Relaxed crystal structures

MgCdZnP2 (P3m1), relaxed in r2SCAN:
{"group": "P3m1", "cell": {"a": 4.047, "c": 7.007}, "sites": [["Mg", "1a", 0, 0, 0], ["P", "1b", "1/3", "2/3", 0.1572], ["P", "1c", "2/3", "1/3", 0.703], ["Zn", "1b", "1/3", "2/3", 0.7602], ["Cd", "1c", "2/3", "1/3", 0.3421]]}

MgCdZnP2 (P2/m), relaxed in r2SCAN:
{"group": "P2/m", "cell": {"a": 7.085, "b": 4.036, "c": 6.649, "beta": 89.07}, "sites": [["Mg", "1a", 0, 0, 0], ["Mg", "1e", 0.5, 0.5, 0], ["P", "2m", 0.3232, 0, 0.2279], ["P", "2n", 0.8527, 0.5, 0.237], ["Cd", "2m", 0.3335, 0, 0.6363], ["Zn", "2n", 0.8348, 0.5, 0.635]]}

Mg2ZnP2 (P2/m), relaxed in r2SCAN:
{"group": "P2/m", "cell": {"a": 6.987, "b": 4.024, "c": 6.511, "beta": 89.93}, "sites": [["Mg", "1a", 0, 0, 0], ["Mg", "1e", 0.5, 0.5, 0], ["P", "2m", 0.3271, 0, 0.2401], ["P", "2n", 0.8439, 0.5, 0.2383], ["Mg", "2m", 0.3297, 0, 0.6392], ["Zn", "2n", 0.8329, 0.5, 0.6323]]}

Mg2ZnAsP (P2/m), relaxed in r2SCAN:
{"group": "P2/m", "cell": {"a": 7.111, "b": 4.085, "c": 6.601, "beta": 89.65}, "sites": [["Mg", "1a", 0, 0, 0], ["Mg", "1e", 0.5, 0.5, 0], ["As", "2m", 0.3266, 0, 0.2361], ["P", "2n", 0.8456, 0.5, 0.2394], ["Mg", "2m", 0.3257, 0, 0.6417], ["Zn", "2n", 0.8397, 0.5, 0.624]]}

Ca2ZnPN (P4/mmm), relaxed in r2SCAN:
{"group": "P4/mmm", "cell": {"a": 4.823, "c": 3.856}, "sites": [["N", "1a", 0, 0, 0], ["Zn", "1b", 0, 0, 0.5], ["Ca", "2f", 0, 0.5, 0], ["P", "1d", 0.5, 0.5, 0.5]]}

ThZnPN (R-3m), relaxed in PBEsol:
{"group": "R-3m", "cell": {"a": 3.978, "c": 30.944}, "sites": [["Th", "6c", 0, 0, 0.3805], ["Zn", "6c", 0, 0, 0.1962], ["P", "6c", 0, 0, 0.1148], ["N", "6c", 0, 0, 0.3045]]}

HfZnPN (R-3m), relaxed in PBEsol:
{"group": "R-3m", "cell": {"a": 3.695, "c": 29.528}, "sites": [["Hf", "6c", 0, 0, 0.3758], ["Zn", "6c", 0, 0, 0.1946], ["P", "6c", 0, 0, 0.1082], ["N", "6c", 0, 0, 0.3043]]}

SrMgZn4P4 (P2/m), relaxed in r2SCAN:
{"group": "P2/m", "cell": {"a": 6.919, "b": 4.002, "c": 6.852, "beta": 89.12}, "sites": [["Sr", "1a", 0, 0, 0], ["Mg", "1e", 0.5, 0.5, 0], ["P", "2m", 0.3502, 0, 0.2466], ["P", "2n", 0.8275, 0.5, 0.2781], ["Zn", "2m", 0.3329, 0, 0.618], ["Zn", "2n", 0.8283, 0.5, 0.6424]]}

SrMgZn4P4 (C2/m), relaxed in PBEsol:
{"group": "C2/m", "cell": {"a": 15.158, "b": 3.996, "c": 6.839, "beta": 116.27}, "sites": [["Sr", "2a", 0, 0, 0], ["Mg", "2d", 0, 0.5, 0.5], ["P", "4i", 0.1321, 0, 0.7891], ["P", "4i", 0.6292, 0, 0.3087], ["Zn", "4i", 0.3175, 0, 0.9832], ["Zn", "4i", 0.8125, 0, 0.4842]]}

SrMgZn4P4 (P2/m), relaxed in PBEsol:
{"group": "P2/m", "cell": {"a": 6.858, "b": 3.979, "c": 6.788, "beta": 89.22}, "sites": [["Sr", "1a", 0, 0, 0], ["Mg", "1e", 0.5, 0.5, 0], ["P", "2m", 0.3504, 0, 0.2456], ["P", "2n", 0.8274, 0.5, 0.2762], ["Zn", "2m", 0.3319, 0, 0.6162], ["Zn", "2n", 0.8282, 0.5, 0.643]]}

SrMgZn4P4 (C2/m), relaxed in r2SCAN:
{"group": "C2/m", "cell": {"a": 15.284, "b": 4.024, "c": 6.894, "beta": 116.18}, "sites": [["Sr", "2a", 0, 0, 0], ["Mg", "2d", 0, 0.5, 0.5], ["P", "4i", 0.1326, 0, 0.79], ["P", "4i", 0.6301, 0, 0.3102], ["Zn", "4i", 0.3175, 0, 0.9831], ["Zn", "4i", 0.8131, 0, 0.4839]]}

SrMgZn4P4 (P-3m1), relaxed in r2SCAN:
{"group": "P-3m1", "cell": {"a": 4, "c": 13.6}, "sites": [["Sr", "1a", 0, 0, 0], ["Mg", "1b", 0, 0, 0.5], ["P", "2d", "1/3", "2/3", 0.1454], ["P", "2d", "1/3", "2/3", 0.6158], ["Zn", "2d", "1/3", "2/3", 0.3291], ["Zn", "2d", "1/3", "2/3", 0.8019]]}

SrMgZn4P4 (P21/m), relaxed in r2SCAN:
{"group": "P2_1/m", "cell": {"a": 13.873, "b": 4.001, "c": 9.686, "beta": 135.18}, "sites": [["Sr", "2e", 0.1265, 0.25, 0.003], ["Mg", "2e", 0.6215, 0.25, -0.0037], ["P", "2e", 0.4253, 0.25, 0.2569], ["P", "2e", 0.6616, 0.75, 0.2323], ["P", "2e", 0.9217, 0.25, 0.2674], ["P", "2e", 0.1846, 0.75, 0.2895], ["Zn", "2e", 0.6037, 0.25, 0.626], ["Zn", "2e", 0.8497, 0.75, 0.6097], ["Zn", "2e", 0.1097, 0.25, 0.635], ["Zn", "2e", 0.365, 0.75, 0.6538]]}
